Computed properties of Cr4CoGaS8 (F-43m)

The starting structure is a guess, made by putting other elements into another crystal's structure, and relaxing or resizing it with learned potentials.

The geometry is from PBEsol (VASP, 500 eV cutoff) under symmetry constraints. Single-point runs followed with r2SCAN (VASP) and the hybrid HSE06 (VASP). Values from the machine-learned potential MACE-MPA-0 follow a separate relaxation.

Computing times, on virtual CPUs of a shared Intel Xeon server
Method | k-points | One run
PBEsol (VASP) | 6×6×6 | not given
r2SCAN (VASP) | 6×6×6 | not given
HSE06 (VASP) | 3×3×3 | not given
MACE-MPA-0 | n/a | under 1 s on 1 CPU
PBEsol+DMFT (w2dynamics) | 6×6×6 | 13 min on 8 CPUs
One run is the wall time to compute the 14-atom cell from scratch, at fixed geometry with those k-points, plus any analysis of its bands, orbitals and charges, which differs between methods. DMFT's k-points and times are for primitive cells, which can have fewer atoms, and one run covers its bands and all the iterations of its loop.

The formation energy's elemental references include the S8 molecule. The spins were started parallel, and another order may lie lower.

Band gap (eV): r2SCAN gives 0.23
Formation energy (eV/atom): MACE-MPA-0 gives −0.625
Spin moment per atom (μB): r2SCAN gives 1.00, HSE06 gives 1.00
Volume per atom (Å³): MACE-MPA-0 gives 17.68
Bulk modulus (GPa): MACE-MPA-0 gives 60

PBEsol in the program GPAW has no result, as it didn't converge within the allowed steps. Dynamical mean-field theory (PBEsol+DMFT in w2dynamics; U = 7.3 eV and J = 0.88 eV on Co d; U = 4.5 eV and J = 0.7 eV on Cr d; a static U of 3 eV on S p) describes the paramagnet at 600 K. Such results depend on U and J, and some true Mott insulators stay metals. The paramagnet is a bad metal, in which d electrons of Cr and Co scatter too strongly to form quasiparticles, so it has no mass enhancement. It has unscreened d moments of up to 3.0 μB.

At 0 K, MACE-MPA-0 finds no imaginary vibration at the zone centre.

Cubic, F-43m (No. 216), with a = 9.709 Å
S 16e (0.114, 0.114, 0.386), 16e (0.128, 0.128, 0.872)
Cr 16e (0.130, 0.130, 0.630)
Co 4a (0, 0, 0)
Ga 4c (1/4, 1/4, 1/4)